Relaxed surfaces of Sr2PtO4 (Pbam)

Miller indices refer to the conventional cell with roughly a = 6.0 Å, b = 9.8 Å, c = 3.2 Å. A slab's termination, or an adsorbate's site, needn't be the most stable one. Unless it was free, the lattice is the bulk crystal's, which may come from another functional.

A (111) slab (32 O, 8 Pt and 16 Sr atoms), relaxed in r2SCAN:
56
Lattice="6.922 0 0 1.5951 10.3236 0 0 0 25.7695" pbc="T T F"
O 0.429 2.195 7.78
Sr 1.418 7.214 8.005
O 3.069 3.53 8.052
Sr 4.987 1.837 8.243
O 7.276 9.39 8.342
Pt 1.242 3.65 8.655
O 6.176 6.858 8.657
O 3.245 0.282 8.804
Sr 4.295 5.418 9.017
Pt 5.507 8.76 8.964
Sr 0.872 0.271 9.286
O 3.548 7.98 9.408
O 1.839 5.371 9.537
O 6.364 3.814 9.783
O 5.777 1.119 10.501
Sr 6.861 6.145 10.89
O 5.579 8.448 10.928
O 1.403 2.266 11.089
Sr 3.41 1.004 11.175
O 4.444 5.894 11.372
Pt 3.729 7.813 11.508
Pt 6.464 2.698 11.564
O 3.11 9.724 11.583
Sr 2.531 4.391 11.816
Sr 7.685 9.586 12.102
O 1.897 7.159 12.198
O 4.575 2.964 12.442
O 7.086 4.388 12.498
O 4.109 0.174 13.272
O 6.621 1.598 13.327
O 3.971 7.727 13.571
Sr 5.105 5.3 13.667
Sr 1.742 0.171 13.953
Pt 4.731 1.864 14.206
O 2.758 5.162 14.187
Pt 2.139 7.073 14.262
O 1.425 8.992 14.397
Sr 0.863 3.558 14.595
O 2.87 2.296 14.68
O 7.211 6.438 14.842
Sr 5.929 8.741 14.88
O 5.418 3.443 15.269
O 4.831 0.748 15.986
O 4.029 9.515 16.232
O 2.32 6.906 16.361
Sr 3.401 4.291 16.483
Pt 7.283 6.126 16.806
Sr 1.573 9.467 16.752
O 1.028 4.28 16.966
Pt 3.031 0.912 17.114
O 6.614 8.028 17.113
O 5.514 5.496 17.427
Sr 6.208 2.725 17.527
O 1.204 1.032 17.718
Sr 4.45 7.672 17.765
O 3.844 2.367 17.99

A (021) slab (32 O, 8 Pt and 16 Sr atoms), relaxed in r2SCAN:
56
Lattice="6.0723 0 0 0 11.9267 0 0 0 25.8871" pbc="T T F"
O 2.196 2.783 7.869
O 2.041 5.682 7.872
O 0.84 8.747 7.869
O 0.995 11.645 7.872
Sr 3.217 0.672 8.287
Sr 5.891 6.636 8.287
Pt 2.975 4.281 8.73
Pt 0.061 10.244 8.73
Sr 0.331 1.897 9.204
Sr 2.705 7.86 9.204
O 3.96 5.757 9.665
O 5.149 11.72 9.665
O 3.98 2.906 9.93
O 5.128 8.869 9.93
O 2.152 0.691 10.433
O 0.884 6.654 10.433
O 1.293 3.251 10.984
O 1.743 9.214 10.984
Sr 5.51 4.734 11.202
Sr 3.598 10.698 11.202
Pt 2.871 2.223 11.591
Pt 0.165 8.187 11.591
Sr 2.53 5.809 11.968
Sr 0.506 11.772 11.968
O 4.273 1.003 12.59
O 3.687 3.749 12.586
O 4.836 6.967 12.59
O 5.422 9.712 12.586
O 1.799 1.665 13.297
O 0.65 4.884 13.301
O 1.237 7.629 13.297
O 2.386 10.847 13.301
Sr 5.566 2.823 13.919
Sr 3.542 8.787 13.919
Pt 3.201 0.446 14.296
Pt 5.907 6.409 14.296
Sr 2.474 3.898 14.685
Sr 0.562 9.861 14.685
O 4.329 5.381 14.904
O 4.78 11.345 14.904
O 3.92 1.978 15.454
O 5.188 7.941 15.454
O 0.944 5.727 15.957
O 2.092 11.69 15.957
O 0.923 2.875 16.222
O 2.113 8.838 16.222
Sr 5.741 0.772 16.683
Sr 3.368 6.735 16.683
Pt 6.012 4.351 17.157
Pt 3.097 10.315 17.157
Sr 2.855 1.996 17.6
Sr 0.181 7.96 17.6
O 5.077 2.951 18.015
O 5.232 5.849 18.018
O 4.031 8.914 18.015
O 3.876 11.812 18.018

A (101) slab (32 O, 8 Pt and 16 Sr atoms), relaxed in r2SCAN with the first 22 atoms held:
56
Lattice="6.922 0 0 0 9.9036 0 0 0 27.3765" pbc="T T F"
Pt 6.395 4.952 11.502
Sr 3.339 3.162 11.724
O 0.173 6.828 11.885
O 3.977 0.493 12.072
O 4.555 5.445 12.389
O 1.437 1.876 12.577
Sr 5.192 8.114 12.738
Pt 2.137 0 12.959
Sr 6.003 1.79 13.181
O 2.836 8.028 13.342
O 6.64 4.458 13.53
O 0.296 9.41 13.847
O 4.101 3.076 14.034
Sr 0.934 6.742 14.195
Pt 4.8 4.952 14.417
Sr 1.744 3.162 14.639
O 5.499 6.828 14.8
O 2.381 0.493 14.987
O 2.96 5.445 15.304
O 6.764 1.876 15.492
Sr 3.597 8.114 15.653
Pt 0.541 0 15.874
O 0.39 3.288 8.115
O 3.043 4.541 8.1
Sr 4.087 6.584 8.284
Pt 1.161 4.942 8.55
Sr 4.91 2.982 8.634
O 1.834 6.787 8.907
O 5.57 0.385 9.299
O 6.253 5.489 9.456
O 3.182 1.778 9.711
Sr 0.01 8.089 9.781
Sr 0.81 1.879 10.11
Pt 3.873 9.883 10.179
O 4.506 7.927 10.297
O 1.925 9.397 10.949
O 5.72 3.091 11.021
O 1.354 4.431 11.197
Sr 2.56 6.663 11.293
Sr 4.376 1.711 16.084
O 5.583 9.383 16.18
O 5.011 4.445 16.427
O 1.216 8.043 16.355
O 2.43 2.976 17.079
Pt 3.064 4.932 17.197
Sr 6.127 6.83 17.267
Sr 0.004 3.137 17.595
O 3.754 6.73 17.666
O 0.683 0.537 17.921
O 1.367 5.337 18.078
O 5.103 1.835 18.469
Sr 2.027 7.934 18.742
Pt 5.775 9.894 18.827
Sr 2.849 1.632 19.093
O 6.546 8.24 19.261
O 3.893 9.493 19.277

A (121) slab (40 O, 10 Pt and 20 Sr atoms), relaxed in r2SCAN with the first 24 atoms held:
70
Lattice="6.922 0 0 3.1903 11.4921 0 0 0 27.8033" pbc="T T F"
O 1.313 0.595 11.709
O 3.487 6.181 11.982
Sr 6.53 10.408 12.007
O 4.627 8.867 12.09
Sr 9.193 8.486 12.567
Pt 6.395 0.57 12.724
Sr 6.787 4.147 12.881
Sr 2.529 2.225 13.441
O 4.431 3.766 13.358
O 5.572 6.452 13.466
O 4.555 0.545 13.739
O 7.095 1.993 14.006
Pt 3.732 5.577 13.98
O 7.291 9.161 13.955
O 9.83 10.609 14.221
O 1.892 4.702 14.494
Sr 4.934 8.929 14.519
O 3.032 7.388 14.602
Sr 7.598 7.007 15.079
Pt 7.99 10.584 15.236
Sr 5.192 2.668 15.393
O 2.836 2.287 15.87
Sr 0.934 0.747 15.953
O 3.977 4.973 15.978
O 3.848 5.121 7.325
Sr 3.105 7.404 7.748
Pt 2.809 3.864 8.289
Sr 6.081 5.266 8.318
O 7.934 6.731 8.432
O 8.776 9.345 8.62
O 7.855 3.594 8.934
O 0.283 0.803 8.979
Sr 4.886 0.392 9.225
Pt 7.099 8.49 9.163
O 2.88 2.146 9.366
O 5.1 7.595 9.448
O 6.339 10.265 9.568
Sr 3.956 10.178 9.948
Pt 1.044 2.073 10.284
Sr 8.437 5.642 10.509
O 6.021 5.242 10.766
Sr 4.211 3.643 10.991
O 7.121 7.814 11.091
O 6.13 2.037 11.27
O 8.867 10.704 11.383
Pt 5.293 7.033 11.48
O 1.813 3.506 11.562
O 6.168 10.614 16.139
O 5.685 7.692 16.396
O 5.483 0.476 16.541
Pt 2.154 4.124 16.474
O 8.268 9.152 16.675
O 7.255 3.32 16.864
O 8.301 5.873 17.103
Sr 3.3 7.477 17.136
Pt 6.401 9.157 17.639
Sr 5.841 5.693 17.713
Sr 3.45 1.089 18.006
O 4.534 9.438 18.082
O 1.04 0.98 18.337
O 2.285 3.534 18.487
Sr 9.467 10.806 18.621
Pt 7.258 2.77 18.771
O 6.968 7.74 18.797
O 7.102 10.452 18.908
O 3.862 5.979 19.132
O 5.517 1.983 19.229
Sr 8.461 6.001 19.508
O 6.624 4.468 19.703
Sr 4.366 3.951 20.103

A (110) slab (32 O, 8 Pt and 16 Sr atoms), relaxed in r2SCAN with the first 24 atoms held:
56
Lattice="6.6458 0 0 0 11.6169 0 0 0 26.8369" pbc="T T F"
O 0 1.158 11.131
O 3.323 1.158 11.131
O 1.661 10.024 11.585
O 4.984 10.024 11.585
O 1.661 3.375 12.101
O 4.984 3.375 12.101
Sr 1.661 6.045 12.089
Sr 4.984 6.045 12.089
O 0 7.8 12.49
O 3.323 7.8 12.49
Sr 1.661 0.72 12.877
Sr 4.984 0.72 12.877
Sr 1.661 8.802 13.96
Sr 4.984 8.802 13.96
O 0 1.722 14.347
O 3.323 1.722 14.347
Sr 1.661 3.477 14.748
Sr 4.984 3.477 14.748
O 1.661 6.147 14.736
O 4.984 6.147 14.736
O 1.661 11.115 15.252
O 4.984 11.115 15.252
O 0 8.364 15.706
O 3.323 8.364 15.706
Sr 1.661 8.782 8.173
Sr 4.984 5.305 8.971
O 0.103 10.156 9.079
O 3.22 10.156 9.079
Sr 4.984 0.109 9.632
Sr 1.661 0.423 9.613
O 1.661 2.93 9.598
O 4.984 2.927 9.567
O 4.984 7.902 10.146
O 1.661 7.895 10.246
O 3.36 5.173 10.538
O 6.608 5.173 10.538
Pt 0.012 3.173 10.832
Pt 3.311 3.173 10.832
Pt 3.329 8.975 10.843
Pt 6.64 8.975 10.843
Pt 3.329 0.547 15.994
Pt 6.64 0.547 15.994
Pt 0.012 6.349 16.005
Pt 3.311 6.349 16.005
O 3.36 4.349 16.299
O 6.608 4.349 16.299
O 1.661 1.627 16.591
O 4.984 1.62 16.691
O 1.661 6.592 17.239
Sr 1.661 9.099 17.224
Sr 4.984 9.414 17.205
O 4.984 6.595 17.27
O 0.103 10.983 17.758
O 3.22 10.983 17.758
Sr 4.984 4.217 17.865
Sr 1.661 0.74 18.664
